Relaxed structures from a DFT study of these cases:
- a regular C-C bond with added F near the interface of SiO2 on the polar faces of 4H-SiC (model 4)
- a regular C-C bond near the interface of SiO2 on the polar faces of 4H-SiC (model 4)

They can include metastable forms and reference structures, such as a clean host or a free molecule. Learned potentials proposed many of the starting structures, and made any amorphous part.

A periodic cell (C92FH8O62Si118, charge -1), relaxed in r2SCAN:
281
Lattice="11.0972 0 0 -0.4268 11.089 0 -0.2095 -0.4619 25.8273" pbc="T T T"
C 10.214 9.212 0.546
C 8.887 4.117 0.631
C 1.648 0.39 0.698
C 9.74 1.119 0.706
C 6.716 1.913 0.676
C 0.764 3.326 0.697
C -0.042 6.277 0.749
C 7.178 9.96 0.676
C 4.182 10.662 0.728
C 3.772 2.571 0.812
C 5.923 4.713 0.796
C 2.947 5.533 0.76
C 8.049 7.029 0.774
C 5.072 7.735 0.807
C 2.184 8.557 0.754
Si 6.317 0.148 1.25
Si 0.353 1.604 1.336
Si 8.454 2.368 1.292
Si 2.485 3.815 1.341
Si 10.596 4.567 1.333
Si 4.645 6.006 1.347
Si 1.681 6.784 1.298
Si 9.771 7.517 1.303
Si 0.807 9.744 1.305
Si 8.922 10.456 1.253
Si 3.352 0.839 1.368
Si 7.63 5.302 1.362
Si 6.772 8.233 1.37
Si 5.447 3.054 1.505
Si 3.844 8.968 1.506
C 6.352 0.125 3.183
C 0.369 1.597 3.22
C 8.476 2.347 3.2
C 2.5 3.813 3.234
C 10.608 4.556 3.221
C 7.628 5.292 3.246
C 4.656 6.019 3.243
C 1.665 6.789 3.209
C 9.768 7.522 3.207
C 6.778 8.249 3.248
C 0.799 9.723 3.206
C 8.916 10.458 3.17
C 3.359 0.845 3.254
C 5.481 3.059 3.333
C 3.813 8.985 3.336
Si 9.756 1.101 3.836
Si -0.05 6.288 3.843
Si 10.187 9.236 3.846
Si 7.204 9.977 3.834
Si 1.647 0.361 3.862
Si 6.784 1.831 3.879
Si 3.765 2.573 3.903
Si 0.795 3.325 3.853
Si 8.908 4.061 3.867
Si 5.924 4.802 3.894
Si 2.936 5.541 3.856
Si 8.064 7.02 3.867
Si 5.088 7.74 3.906
Si 2.079 8.496 3.879
Si 4.233 10.725 3.89
C 1.651 0.364 5.746
C 9.759 1.099 5.726
C 0.805 3.323 5.723
C 8.911 4.055 5.745
C 2.934 5.544 5.74
C -0.054 6.282 5.732
C 10.187 9.239 5.735
C 7.202 9.971 5.718
C 6.784 1.835 5.759
C 3.782 2.577 5.772
C 5.92 4.808 5.754
C 8.058 7.016 5.751
C 5.076 7.753 5.776
C 2.075 8.501 5.758
C 4.227 10.722 5.767
Si 8.056 0.591 6.385
Si 5.077 1.351 6.413
Si 2.073 2.095 6.39
Si 10.205 2.827 6.375
Si 7.196 3.575 6.39
Si 4.214 4.309 6.385
Si 1.225 5.045 6.369
Si 9.337 5.78 6.385
Si 6.35 6.522 6.404
Si 3.361 7.265 6.389
Si 0.366 8.006 6.385
Si 8.479 8.745 6.38
Si 5.505 9.485 6.401
Si 2.513 10.228 6.391
Si 10.611 10.964 6.383
C 8.042 0.543 8.245
C 10.258 2.839 8.236
C 7.16 3.612 8.247
C -0.046 -0.128 8.272
C 5.069 1.343 8.301
C 2.086 2.1 8.276
C 4.208 4.306 8.266
C 1.231 5.052 8.256
C 9.335 5.788 8.272
C 6.334 6.533 8.289
C 3.36 7.264 8.276
C 0.369 8.005 8.277
C 8.478 8.736 8.275
C 5.495 9.48 8.302
C 2.515 10.227 8.281
Si 1.659 0.379 8.895
Si 9.757 1.093 8.942
Si 6.784 1.843 8.947
Si 3.793 2.58 8.899
Si 0.808 3.335 8.907
Si 8.922 4.055 8.938
Si 5.909 4.802 8.903
Si 2.933 5.53 8.882
Si -0.056 6.267 8.887
Si 8.046 7.01 8.895
Si 5.06 7.764 8.92
Si 2.083 8.5 8.894
Si 10.183 9.248 8.897
Si 7.209 9.966 8.929
Si 4.219 10.711 8.939
F 8.499 2.341 9.616
C 1.677 0.388 10.77
C 3.78 2.579 10.774
C 0.786 3.337 10.821
C 5.913 4.784 10.801
C 2.94 5.514 10.752
C -0.038 6.273 10.764
C 8.033 7.025 10.769
C 5.057 7.763 10.819
C 2.085 8.494 10.773
C 10.192 9.238 10.78
C 7.211 9.985 10.849
C 9.808 1.025 10.927
C 6.7 1.821 10.912
C 8.946 4.147 10.923
C 4.21 10.693 10.851
Si 9.765 7.503 11.336
Si 3.374 0.877 11.437
Si 0.384 1.594 11.442
Si 2.514 3.786 11.418
Si 7.613 5.306 11.444
Si 4.63 6.023 11.399
Si 1.671 6.752 11.355
Si 6.777 8.261 11.435
Si 0.812 9.753 11.364
Si 6.339 0.112 11.506
Si 8.488 2.343 11.515
Si 5.451 3.057 11.47
Si 10.636 4.599 11.521
Si 3.759 8.973 11.481
Si 8.93 10.425 11.542
C 1.701 6.699 13.201
C 9.755 7.503 13.161
C 0.849 9.803 13.212
C 0.367 1.618 13.305
C 2.636 3.672 13.328
C 7.561 5.281 13.334
C 4.604 6.032 13.276
C 6.78 8.245 13.335
C 6.351 0.111 13.411
C 3.409 1.029 13.363
C 5.308 3.021 13.391
C 8.47 2.356 13.458
C 10.665 4.611 13.541
C 3.738 8.977 13.465
C 8.925 10.403 13.584
C 3.777 2.58 13.803
Si 8.1 7.016 13.838
Si 1.678 0.42 13.885
Si 5.811 4.777 13.919
Si 2.935 5.466 13.876
Si 5.088 7.709 13.936
Si 1.907 8.427 13.936
Si 9.787 1.108 14.028
Si 6.733 1.859 14.021
Si 0.872 3.29 13.991
Si 8.865 4.112 14.044
Si 0.01 6.476 13.952
Si 10.353 9.101 13.957
Si 4.191 10.754 13.987
Si 7.14 9.932 14.088
H 3.747 2.589 14.896
C 0.392 8.013 15.166
O 1.519 0.44 15.541
O 2.806 5.445 15.514
O 8.427 6.994 15.458
O 0.91 3.023 15.641
O 5.631 4.898 15.553
O 5.35 7.506 15.561
O 4.234 10.664 15.636
O 10.073 1.207 15.668
O 6.9 1.913 15.661
O 8.596 4.356 15.675
O 6.757 9.85 15.722
Si 0.491 1.537 16.19
H 0.397 8.074 16.247
Si 8.437 5.754 16.505
Si 5.589 6.212 16.521
Si 5.435 10.201 16.627
Si 2.88 5.503 17.119
Si 6.697 1.837 17.25
O 7.024 6.031 17.315
O 9.756 5.753 17.432
O 1.427 6.108 17.54
O 4.284 6.272 17.492
O 6.23 0.344 17.602
O 5.49 2.847 17.602
O 0.596 1.46 17.783
O 4.85 9.183 17.775
O 3.168 4.115 17.908
O 7.993 2.027 18.224
Si -0.039 6.22 18.241
O -0.361 7.777 18.584
Si 4.439 3.439 18.664
Si 0.233 0.885 19.239
O 10.479 10.395 19.154
Si 4.567 9.63 19.318
O 3.921 -0.252 19.46
O 3.716 2.305 19.516
O 0.04 5.252 19.561
Si -0.028 8.966 19.624
O 5.371 4.324 19.681
O 10.11 1.797 19.811
Si 8.488 1.978 19.779
O 1.575 9.025 19.762
O 5.945 10.011 20.016
O 1.569 0.935 20.158
Si 3.189 0.974 20.208
O 2.247 6.484 20.232
O 4.019 8.384 20.208
O 7.909 3.386 20.389
Si 2.518 8.037 20.628
O 7.958 0.765 20.734
Si 1.085 5.466 20.758
Si 6.425 3.894 20.85
O 8.245 9.271 20.931
O 10.575 8.498 21.097
Si 7.063 10.35 21.085
O 1.819 4.166 21.394
O 5.794 2.596 21.579
O 8.574 6.749 21.718
O 3.643 1.074 21.772
Si 9.149 8.261 21.798
O 6.533 5.143 21.87
O 0.396 6.181 22.038
O 2.136 8.223 22.208
Si 4.571 2.16 22.519
O 6.557 10.079 22.605
Si 7.488 6.104 22.742
Si 2.447 4.377 22.895
O 3.788 3.512 22.95
Si 1.389 7.03 23.035
O 2.618 5.959 23.296
O 6.634 7.379 23.364
O 9.181 8.565 23.403
Si 6.247 8.947 23.73
O 5.21 1.538 23.878
O 8.24 5.17 23.875
O 4.638 9.033 23.934
O 7.656 2.546 24.032
O 2.968 -0.349 24.13
O 1.004 1.435 24.096
O 10.122 3.247 24.077
O 1.464 3.934 24.07
O -0.023 10.064 24.064
O 0.325 7.471 24.172
Si 10.37 8.686 24.514
Si 8.655 3.726 24.57
Si 1.474 0.004 24.673
Si 0.474 2.845 24.683
Si 6.278 2.273 24.855
Si 3.467 9.624 24.868
O 7.04 9.463 25.046
O 5.75 3.836 25.202
O 2.453 8.327 25.187
H 9.536 0.667 25.434
H 3.628 2.116 25.546
H 2.771 5.086 25.497
H -0.256 5.799 25.482
H 7.805 6.569 25.511
H 4.802 7.281 25.542

A periodic cell (C92FH8O62Si118, charge +1), relaxed in r2SCAN:
281
Lattice="11.0972 0 0 -0.4268 11.089 0 -0.2095 -0.4619 25.8273" pbc="T T T"
C 10.217 9.237 0.549
C 8.889 4.14 0.631
C 1.649 0.414 0.704
C 9.743 1.144 0.713
C 6.72 1.937 0.684
C 0.767 3.348 0.701
C -0.038 6.303 0.747
C 7.181 9.986 0.673
C 4.185 10.687 0.738
C 3.778 2.592 0.819
C 5.926 4.735 0.794
C 2.953 5.559 0.76
C 8.051 7.057 0.771
C 5.075 7.76 0.813
C 2.186 8.584 0.759
Si 6.32 0.173 1.246
Si 8.925 10.482 1.248
Si 0.356 1.628 1.333
Si 8.456 2.393 1.285
Si 2.49 3.84 1.327
Si 10.6 4.593 1.317
Si 7.631 5.33 1.344
Si 4.652 6.029 1.342
Si 1.686 6.811 1.287
Si 9.774 7.544 1.292
Si 0.807 9.769 1.301
Si 3.352 0.861 1.367
Si 6.775 8.262 1.364
Si 5.453 3.076 1.505
Si 3.847 8.993 1.504
C 6.355 0.151 3.193
C 0.371 1.624 3.231
C 8.479 2.375 3.208
C 2.51 3.84 3.229
C 10.612 4.586 3.213
C 7.625 5.326 3.236
C 4.668 6.042 3.247
C 1.671 6.815 3.207
C 9.769 7.55 3.205
C 0.799 9.748 3.213
C 8.918 10.491 3.187
C 3.357 0.867 3.265
C 5.488 3.08 3.345
C 6.782 8.285 3.251
C 3.817 9.008 3.341
Si 9.758 1.134 3.835
Si 0.806 3.359 3.826
Si 8.904 4.102 3.831
Si 2.947 5.568 3.839
Si -0.045 6.318 3.823
Si 8.064 7.053 3.849
Si 10.188 9.261 3.84
Si 7.206 10.01 3.837
Si 1.644 0.383 3.862
Si 6.79 1.852 3.879
Si 3.768 2.595 3.896
Si 5.934 4.822 3.892
Si 5.094 7.766 3.897
Si 2.083 8.521 3.871
Si 4.234 10.748 3.887
C 0.82 3.365 5.707
C 8.902 4.11 5.715
C 2.954 5.571 5.73
C -0.048 6.313 5.724
C 8.052 7.051 5.742
C 10.182 9.264 5.742
C 7.205 10.007 5.746
C 1.64 0.384 5.766
C 9.761 1.144 5.78
C 6.793 1.853 5.783
C 3.782 2.595 5.777
C 5.937 4.818 5.773
C 5.085 7.774 5.775
C 2.08 8.525 5.76
C 4.227 10.743 5.776
Si 10.206 2.909 6.278
Si 1.25 5.093 6.34
Si 11.03 -0.113 6.392
Si 8.06 0.618 6.413
Si 5.077 1.369 6.409
Si 2.07 2.118 6.377
Si 7.218 3.586 6.39
Si 4.222 4.326 6.376
Si 9.336 5.835 6.352
Si 6.353 6.541 6.397
Si 3.372 7.29 6.38
Si 0.373 8.031 6.372
Si 8.474 8.77 6.376
Si 5.501 9.502 6.397
Si 2.512 10.249 6.391
C 10.31 3.318 8.132
C 1.292 5.138 8.231
C 8.008 0.547 8.326
C 5.082 1.356 8.308
C 2.052 2.119 8.272
C 7.242 3.57 8.297
C 4.226 4.308 8.262
C 9.327 5.897 8.251
C 6.336 6.527 8.289
C 3.375 7.291 8.272
C 0.388 8.005 8.273
C 8.459 8.764 8.284
C 5.47 9.475 8.305
C 2.504 10.25 8.286
C -0.488 10.896 8.299
Si 1.644 0.385 8.911
Si 3.791 2.586 8.897
Si 0.918 3.476 8.902
Si 8.882 4.244 8.921
Si 5.922 4.792 8.91
Si 2.977 5.569 8.877
Si -0.036 6.294 8.882
Si 8.023 7.053 8.9
Si 5.055 7.758 8.926
Si 2.094 8.512 8.9
Si 10.193 9.169 8.913
Si 4.207 10.718 8.947
Si 6.787 1.845 8.96
F 10.021 2.148 9.035
Si 7.142 9.921 8.959
Si 9.62 0.567 9.16
C 2.936 5.496 10.744
C 1.652 0.367 10.774
C 6.774 1.819 10.849
C 3.784 2.558 10.767
C 0.777 3.314 10.792
C 8.928 4.034 10.821
C 5.907 4.763 10.794
C -0.05 6.244 10.754
C 8.029 6.987 10.771
C 5.045 7.739 10.821
C 2.078 8.48 10.777
C 10.175 9.206 10.8
C 7.189 9.931 10.871
C 4.206 10.688 10.853
C 9.707 0.926 10.989
Si 3.36 0.862 11.445
Si 0.355 1.56 11.43
Si 2.518 3.767 11.42
Si 7.605 5.258 11.429
Si 4.619 6.002 11.407
Si 1.667 6.73 11.36
Si 9.757 7.466 11.353
Si 0.802 9.725 11.382
Si 6.342 0.09 11.505
Si 8.472 2.298 11.51
Si 5.462 3.039 11.453
Si 10.626 4.56 11.496
Si 6.754 8.209 11.461
Si 3.755 8.956 11.497
Si 8.885 10.327 11.65
C 1.696 6.671 13.199
C 9.749 7.473 13.169
C 0.837 9.775 13.225
C 0.343 1.588 13.281
C 2.626 3.645 13.319
C 7.567 5.242 13.307
C 4.598 6.001 13.275
C 6.771 8.209 13.348
C 6.346 0.092 13.402
C 3.394 1.008 13.36
C 8.461 2.33 13.425
C 5.307 2.987 13.367
C 10.649 4.577 13.502
C 3.733 8.952 13.471
C 8.909 10.353 13.63
C 3.77 2.553 13.789
Si 8.095 6.981 13.846
Si 1.662 0.398 13.889
Si 5.809 4.746 13.91
Si 2.929 5.437 13.887
Si 1.902 8.397 13.946
Si 9.774 1.078 14.032
Si 6.724 1.835 14.026
Si 0.858 3.261 13.975
Si 8.862 4.084 14.038
Si 0.006 6.444 13.952
Si 5.079 7.676 13.955
Si 10.353 9.058 13.991
Si 4.179 10.734 13.993
Si 7.115 9.897 14.116
H 3.752 2.572 14.883
C 0.392 7.97 15.175
O 1.487 0.431 15.533
O 5.64 4.864 15.535
O 2.798 5.413 15.514
O 8.419 6.946 15.455
O 6.911 1.897 15.65
O 0.887 3.007 15.616
O 5.347 7.463 15.566
O 4.219 10.666 15.633
O 10.052 1.206 15.658
O 8.6 4.319 15.658
O 6.719 9.825 15.729
Si 0.469 1.531 16.201
H 0.405 8.02 16.256
Si 8.439 5.71 16.515
Si 5.587 6.166 16.528
Si 5.405 10.198 16.648
Si 2.867 5.469 17.13
Si 6.697 1.838 17.252
O 7.022 5.979 17.312
O 9.764 5.711 17.421
O 1.416 6.077 17.536
O 4.28 6.23 17.487
O 6.22 0.347 17.598
O 5.49 2.853 17.576
O 0.577 1.46 17.784
O 4.815 9.176 17.775
O 3.156 4.077 17.903
O 7.998 2.031 18.208
Si -0.046 6.193 18.253
O -0.374 7.754 18.568
Si 4.44 3.418 18.662
O 10.486 10.378 19.132
Si 0.227 0.869 19.246
Si 4.562 9.599 19.337
O 3.928 -0.279 19.503
O 3.734 2.268 19.5
O 0.025 5.23 19.572
Si -0.027 8.947 19.607
O 5.366 4.311 19.672
O 1.577 8.996 19.73
O 10.099 1.775 19.814
Si 8.48 1.978 19.774
O 5.964 9.955 19.997
O 1.57 0.923 20.151
Si 3.189 0.959 20.221
O 2.227 6.462 20.234
O 4.017 8.343 20.208
O 7.905 3.388 20.376
Si 2.509 8.016 20.619
O 7.918 0.77 20.71
Si 6.423 3.896 20.847
Si 1.069 5.448 20.773
O 8.274 9.303 20.936
O 10.583 8.481 21.083
Si 7.061 10.347 21.073
O 1.81 4.154 21.413
O 5.796 2.603 21.586
O 8.562 6.765 21.712
O 3.631 1.09 21.786
Si 9.157 8.269 21.791
O 6.531 5.15 21.863
O 0.383 6.17 22.052
O 2.122 8.224 22.196
Si 4.57 2.171 22.523
O 6.551 10.083 22.594
Si 7.478 6.118 22.734
Si 2.455 4.387 22.903
O 3.798 3.527 22.963
Si 1.383 7.032 23.028
O 2.619 5.971 23.296
O 6.633 7.39 23.375
O 9.191 8.57 23.4
Si 6.251 8.96 23.726
O 5.21 1.548 23.887
O 8.231 5.189 23.877
O 7.662 2.559 24.041
O 4.645 9.05 23.95
O 2.974 -0.322 24.14
O 0.997 1.452 24.1
O 10.127 3.277 24.081
O 1.485 3.95 24.095
O -0.018 10.08 24.069
O 0.337 7.485 24.181
Si 10.378 8.699 24.505
Si 8.656 3.749 24.559
Si 1.475 0.025 24.67
Si 0.477 2.866 24.679
Si 6.279 2.29 24.85
Si 3.472 9.649 24.869
O 7.048 9.488 25.046
O 5.744 3.849 25.207
O 2.458 8.354 25.2
H 9.54 0.691 25.44
H 2.781 5.117 25.497
H -0.251 5.83 25.479
H 7.806 6.603 25.507
H 4.804 7.308 25.548
H 3.641 2.129 25.553

A periodic cell (C92FH8O62Si118, net moment 1 μB), relaxed in r2SCAN:
281
Lattice="11.0972 0 0 -0.4268 11.089 0 -0.2095 -0.4619 25.8273" pbc="T T T"
C 10.216 9.212 0.544
C 8.886 4.121 0.629
C 1.649 0.39 0.695
C 9.74 1.122 0.704
C 6.713 1.917 0.675
C 0.764 3.329 0.692
C -0.041 6.28 0.747
C 7.177 9.961 0.664
C 4.181 10.663 0.727
C 3.767 2.574 0.812
C 5.921 4.716 0.786
C 2.947 5.534 0.767
C 8.049 7.036 0.772
C 5.072 7.736 0.814
C 2.185 8.559 0.755
Si 6.316 0.149 1.24
Si 8.92 10.456 1.242
Si 0.356 1.609 1.328
Si 8.452 2.372 1.29
Si 2.478 3.817 1.344
Si 10.598 4.57 1.324
Si 1.681 6.788 1.298
Si 9.771 7.52 1.3
Si 0.805 9.748 1.303
Si 3.35 0.842 1.365
Si 7.626 5.309 1.352
Si 4.644 6.008 1.353
Si 6.771 8.239 1.372
Si 5.442 3.061 1.498
Si 3.843 8.972 1.506
C 6.351 0.119 3.171
C 0.378 1.599 3.21
C 8.475 2.348 3.2
C 2.493 3.814 3.243
C 10.615 4.559 3.211
C 7.62 5.301 3.235
C 1.667 6.791 3.212
C 9.768 7.519 3.209
C 0.799 9.724 3.208
C 8.915 10.45 3.158
C 3.362 0.845 3.256
C 5.472 3.067 3.325
C 4.657 6.018 3.253
C 6.778 8.256 3.254
C 3.813 8.984 3.34
Si 9.769 1.089 3.816
Si 8.912 4.077 3.848
Si -0.046 6.286 3.843
Si 10.187 9.234 3.844
Si 7.208 9.984 3.843
Si 1.65 0.363 3.861
Si 6.767 1.827 3.86
Si 3.763 2.576 3.905
Si 0.786 3.323 3.865
Si 5.929 4.797 3.907
Si 2.937 5.539 3.861
Si 8.063 7.023 3.867
Si 5.091 7.74 3.911
Si 2.081 8.496 3.881
Si 4.236 10.722 3.89
C 9.812 1.045 5.672
C 6.701 1.814 5.706
C 0.787 3.323 5.748
C 8.923 4.139 5.693
C -0.043 6.29 5.739
C 10.19 9.228 5.74
C 7.201 9.986 5.741
C 1.663 0.362 5.752
C 3.764 2.583 5.78
C 5.925 4.803 5.778
C 2.932 5.544 5.75
C 8.052 7.034 5.758
C 5.076 7.754 5.785
C 2.075 8.501 5.764
C 4.219 10.711 5.774
Si 8.066 0.631 6.407
Si 5.056 1.343 6.398
Si 2.062 2.098 6.397
Si 10.162 2.815 6.401
Si 7.227 3.545 6.411
Si 4.22 4.308 6.393
Si 1.224 5.038 6.378
Si 9.344 5.8 6.37
Si 6.351 6.517 6.411
Si 3.364 7.263 6.394
Si 0.373 8.002 6.387
Si 8.476 8.756 6.386
Si 5.511 9.486 6.408
Si 2.516 10.222 6.394
Si -0.472 10.951 6.367
F 8.495 2.329 7.047
C -0.052 -0.12 8.274
C 5.072 1.346 8.305
C 2.084 2.105 8.288
C 4.209 4.31 8.279
C 1.23 5.054 8.27
C 9.333 5.785 8.275
C 6.332 6.533 8.301
C 3.358 7.267 8.284
C 0.367 8.01 8.284
C 8.475 8.739 8.287
C 5.495 9.482 8.314
C 2.513 10.23 8.287
C 8.04 0.54 8.355
C 10.26 2.843 8.357
C 7.159 3.613 8.355
Si 1.655 0.386 8.899
Si 3.793 2.586 8.905
Si 5.893 4.817 8.948
Si 2.932 5.537 8.893
Si -0.059 6.273 8.893
Si 8.042 7.012 8.901
Si 5.055 7.768 8.931
Si 2.08 8.504 8.903
Si 10.178 9.255 8.901
Si 4.215 10.715 8.945
Si 9.759 1.094 8.96
Si 6.774 1.843 8.962
Si 0.825 3.348 8.956
Si 8.92 4.068 8.955
Si 7.199 9.951 8.976
C 1.664 0.396 10.774
C 3.796 2.579 10.781
C 5.9 4.798 10.829
C 2.94 5.519 10.764
C -0.051 6.271 10.771
C 8.036 7.012 10.776
C 5.055 7.766 10.831
C 2.082 8.498 10.783
C 10.185 9.257 10.785
C 9.754 1.09 10.87
C 6.779 1.844 10.862
C 0.81 3.349 10.85
C 8.925 4.069 10.864
C 7.207 9.966 10.876
C 4.214 10.707 10.857
Si 9.759 7.514 11.346
Si 3.368 0.885 11.447
Si 0.372 1.612 11.434
Si 2.533 3.793 11.442
Si 7.609 5.29 11.439
Si 4.619 6.035 11.425
Si 1.665 6.753 11.37
Si 0.81 9.76 11.373
Si 6.353 0.118 11.502
Si 8.486 2.346 11.508
Si 5.47 3.064 11.466
Si 10.631 4.587 11.517
Si 6.773 8.246 11.46
Si 3.76 8.98 11.498
Si 8.914 10.445 11.538
C 1.7 6.699 13.213
C 9.753 7.512 13.166
C 0.851 9.805 13.218
C 0.356 1.615 13.292
C 2.643 3.673 13.342
C 7.572 5.276 13.323
C 4.602 6.035 13.294
C 6.35 0.121 13.401
C 3.405 1.033 13.368
C 8.469 2.359 13.433
C 5.317 3.015 13.384
C 6.78 8.24 13.35
C 10.655 4.61 13.527
C 3.739 8.979 13.477
C 8.923 10.416 13.57
C 3.784 2.578 13.809
Si 8.104 7.014 13.848
Si 1.673 0.423 13.89
Si 5.816 4.777 13.92
Si 2.936 5.467 13.899
Si 1.906 8.429 13.949
Si 9.785 1.111 14.026
Si 6.736 1.86 14.027
Si 0.869 3.288 13.987
Si 8.867 4.112 14.045
Si 0.007 6.481 13.959
Si 5.09 7.709 13.96
Si 10.354 9.107 13.962
Si 4.19 10.759 13.993
Si 7.138 9.937 14.087
H 3.767 2.587 14.902
C 0.387 8.017 15.174
O 1.501 0.447 15.539
O 2.808 5.445 15.529
O 8.432 6.975 15.461
O 0.895 3.025 15.632
O 5.645 4.895 15.55
O 5.359 7.5 15.577
O 4.242 10.683 15.637
O 10.059 1.218 15.66
O 6.922 1.914 15.656
O 8.596 4.342 15.67
O 6.756 9.859 15.713
Si 0.476 1.543 16.197
H 0.39 8.074 16.255
Si 8.445 5.737 16.514
Si 5.597 6.201 16.535
Si 5.439 10.211 16.634
Si 2.882 5.498 17.138
Si 6.709 1.846 17.252
O 7.032 6.015 17.321
O 9.771 5.731 17.423
O 1.429 6.106 17.547
O 4.292 6.261 17.502
O 6.245 0.352 17.601
O 5.496 2.854 17.583
O 0.578 1.464 17.785
O 4.848 9.186 17.765
O 3.169 4.104 17.911
O 8.005 2.04 18.219
Si -0.038 6.209 18.25
O -0.372 7.765 18.582
Si 4.447 3.428 18.662
O 10.485 10.386 19.145
Si 0.232 0.877 19.244
Si 4.571 9.612 19.319
O 3.929 -0.27 19.471
O 3.733 2.282 19.501
O 0.037 5.237 19.564
Si -0.027 8.956 19.62
O 5.377 4.313 19.676
O 1.577 9.006 19.746
O 10.109 1.784 19.822
Si 8.49 1.978 19.782
O 5.958 9.979 20.002
O 1.576 0.928 20.148
Si 3.195 0.962 20.207
O 2.244 6.468 20.23
O 4.021 8.359 20.195
O 7.914 3.385 20.391
Si 2.519 8.021 20.62
O 7.939 0.763 20.72
Si 1.083 5.452 20.762
Si 6.428 3.889 20.852
O 8.262 9.283 20.934
O 10.582 8.489 21.095
Si 7.064 10.344 21.078
O 1.82 4.154 21.398
O 5.797 2.592 21.579
O 8.57 6.751 21.711
O 3.642 1.073 21.771
Si 9.154 8.259 21.795
O 6.532 5.14 21.868
O 0.395 6.171 22.04
O 2.137 8.216 22.199
Si 4.573 2.158 22.518
O 6.548 10.073 22.595
Si 7.487 6.104 22.737
Si 2.454 4.375 22.896
O 3.794 3.511 22.953
Si 1.392 7.025 23.029
O 2.623 5.957 23.294
O 6.632 7.375 23.363
O 9.184 8.556 23.403
Si 6.244 8.943 23.721
O 5.21 1.535 23.879
O 8.24 5.174 23.874
O 4.637 9.027 23.938
O 7.657 2.548 24.032
O 2.968 -0.351 24.127
O 1.004 1.435 24.093
O 10.124 3.251 24.075
O 1.474 3.935 24.076
O -0.025 10.064 24.063
O 0.333 7.47 24.171
Si 10.375 8.681 24.508
Si 8.656 3.73 24.563
Si 1.474 0.004 24.666
Si 0.476 2.847 24.676
Si 6.277 2.275 24.849
Si 3.466 9.624 24.864
O 7.04 9.46 25.038
O 5.744 3.838 25.197
O 2.453 8.326 25.193
H 9.536 0.671 25.431
H 3.617 2.12 25.545
H 2.773 5.085 25.504
H -0.25 5.808 25.479
H 7.805 6.582 25.508
H 4.803 7.28 25.549
